Relaxed crystal structures

YTiGe (P4/nmm), no spin, relaxed in r2SCAN:
{"group": "P4/nmm", "origin": 2, "cell": {"a": 4.057, "c": 7.654}, "sites": [["Y", "2c", 0.25, 0.25, 0.658], ["Ti", "2a", 0.75, 0.25, 0], ["Ge", "2c", 0.25, 0.25, 0.2429]]}

YScGe (P4/nmm), relaxed in r2SCAN:
{"group": "P4/nmm", "origin": 2, "cell": {"a": 4.214, "c": 7.833}, "sites": [["Y", "2c", 0.25, 0.25, 0.6469], ["Sc", "2a", 0.75, 0.25, 0], ["Ge", "2c", 0.25, 0.25, 0.2551]]}

YScGe (R3m), relaxed in r2SCAN:
{"group": "R3m", "cell": {"a": 4.084, "c": 17.038}, "sites": [["Y", "3a", 0, 0, 0.2315], ["Sc", "3a", 0, 0, 0.7364], ["Ge", "3a", 0, 0, -0.0032]]}
